Relaxed structures: I4/mmm Mn2Au(001) on P-421m BaSe3(001)

5 cells of Mn2Au(001) on 1 of BaSe3(001), with [120] along [100]; the film is strained by −1.1% and −1.1% in the plane and +1.3% along its normal. The learned potential PET-MAD placed the film on the substrate, for up to three pairs of terminations. DFT then relaxed up to 6 Å on each side of the interface, with the rest of the substrate held and the rest of the film rigid, and the same atoms of each slab alone.

The interface (15 Au, 12 Ba, 30 Mn and 36 Se atoms), relaxed in r2SCAN+rVV10:
93
Lattice="7.3075 0 0 0 7.3075 0 0 0 51.2" pbc="T T F"
Se 5.935 2.296 6.698
Se 1.35 5.029 6.708
Se 7.296 3.659 8.088
Ba 7.306 0.019 8.622
Ba 3.65 3.667 8.619
Se 3.659 0.01 9.472
Se 2.22 1.436 10.709
Se 5.088 5.875 10.701
Se 5.886 2.237 10.874
Se 1.414 5.074 10.871
Se 0 3.654 12.176
Ba 0 0 12.9
Ba 3.654 3.654 12.9
Se 3.654 0 13.625
Se 2.256 1.397 14.957
Se 5.051 5.91 14.957
Se 5.91 2.256 15.073
Se 1.397 5.051 15.073
Se 0 3.654 16.404
Ba 0 0 17.129
Ba 3.654 3.654 17.129
Se 3.654 0 17.853
Se 2.256 1.397 19.185
Se 5.051 5.91 19.185
Se 5.91 2.256 19.301
Se 1.397 5.051 19.301
Se 0 3.654 20.633
Ba 0 0 21.357
Ba 3.654 3.654 21.357
Se 3.654 0 22.082
Se 2.256 1.397 23.414
Se 5.051 5.91 23.414
Se 5.91 2.256 23.53
Se 1.397 5.051 23.53
Se 0 3.654 24.862
Ba 0 0 25.586
Ba 3.654 3.654 25.586
Se 3.67 0.038 26.328
Se 5.093 5.901 27.594
Se 2.232 1.391 27.662
Se 1.375 5.08 27.765
Se 5.821 2.097 27.943
Ba 3.6 3.748 29.537
Se 7.047 3.275 29.615
Ba 0.01 7.176 29.725
Se 2.944 1.722 32.039
Se 1.363 4.843 31.996
Se 4.717 6.029 31.96
Mn 0.626 2.465 33.042
Mn 5.279 1.105 33.101
Mn 3.773 3.941 33.201
Mn 2.266 6.874 33.192
Mn 6.652 5.367 33.287
Mn 0.062 0.317 34.519
Mn 2.978 1.766 34.618
Mn 5.919 3.2 34.559
Mn 1.54 4.665 34.624
Mn 4.467 6.151 34.619
Au 5.191 1.031 35.978
Au 0.787 2.479 35.974
Au 3.741 3.949 35.995
Au 6.653 5.413 36.009
Au 2.247 6.876 35.984
Mn 0.066 0.3 37.438
Mn 2.992 1.757 37.428
Mn 5.921 3.214 37.443
Mn 1.532 4.674 37.434
Mn 4.455 6.146 37.434
Mn 5.186 1.026 38.792
Mn 0.801 2.487 38.792
Mn 3.724 3.949 38.792
Mn 6.647 5.41 38.792
Mn 2.263 6.872 38.792
Au 0.07 0.295 40.237
Au 2.994 1.757 40.237
Au 5.917 3.218 40.237
Au 1.532 4.68 40.237
Au 4.455 6.141 40.237
Mn 5.186 1.026 41.681
Mn 0.801 2.487 41.681
Mn 3.724 3.949 41.681
Mn 6.647 5.41 41.681
Mn 2.263 6.872 41.681
Mn 0.07 0.295 43.073
Mn 2.994 1.757 43.073
Mn 5.917 3.218 43.073
Mn 1.532 4.68 43.073
Mn 4.455 6.141 43.073
Au 5.186 1.026 44.517
Au 0.801 2.487 44.517
Au 3.724 3.949 44.517
Au 6.647 5.41 44.517
Au 2.263 6.872 44.517

The strained slab of I4/mmm Mn2Au(001) alone (15 Au and 30 Mn atoms), relaxed in r2SCAN+rVV10:
45
Lattice="7.3075 0 0 0 7.3075 0 0 0 25.6" pbc="T T F"
Mn 5.22 0.996 7.128
Mn 0.836 2.457 7.128
Mn 3.759 3.919 7.128
Mn 6.682 5.38 7.128
Mn 2.297 6.842 7.128
Mn 0.105 0.265 8.478
Mn 3.028 1.727 8.478
Mn 5.951 3.188 8.478
Mn 1.566 4.65 8.478
Mn 4.489 6.111 8.478
Au 5.22 0.996 9.956
Au 0.836 2.457 9.956
Au 3.759 3.919 9.956
Au 6.682 5.38 9.956
Au 2.297 6.842 9.956
Mn 0.105 0.265 11.391
Mn 3.028 1.727 11.391
Mn 5.951 3.188 11.391
Mn 1.566 4.65 11.391
Mn 4.489 6.111 11.391
Mn 5.22 0.996 12.774
Mn 0.836 2.457 12.774
Mn 3.759 3.919 12.774
Mn 6.682 5.38 12.774
Mn 2.297 6.842 12.774
Au 0.105 0.265 14.218
Au 3.028 1.727 14.218
Au 5.951 3.188 14.218
Au 1.566 4.65 14.218
Au 4.489 6.111 14.218
Mn 5.22 0.996 15.662
Mn 0.836 2.457 15.662
Mn 3.759 3.919 15.662
Mn 6.682 5.38 15.662
Mn 2.297 6.842 15.662
Mn 0.105 0.265 17.054
Mn 3.028 1.727 17.054
Mn 5.951 3.188 17.054
Mn 1.566 4.65 17.054
Mn 4.489 6.111 17.054
Au 5.22 0.996 18.498
Au 0.836 2.457 18.498
Au 3.759 3.919 18.498
Au 6.682 5.38 18.498
Au 2.297 6.842 18.498
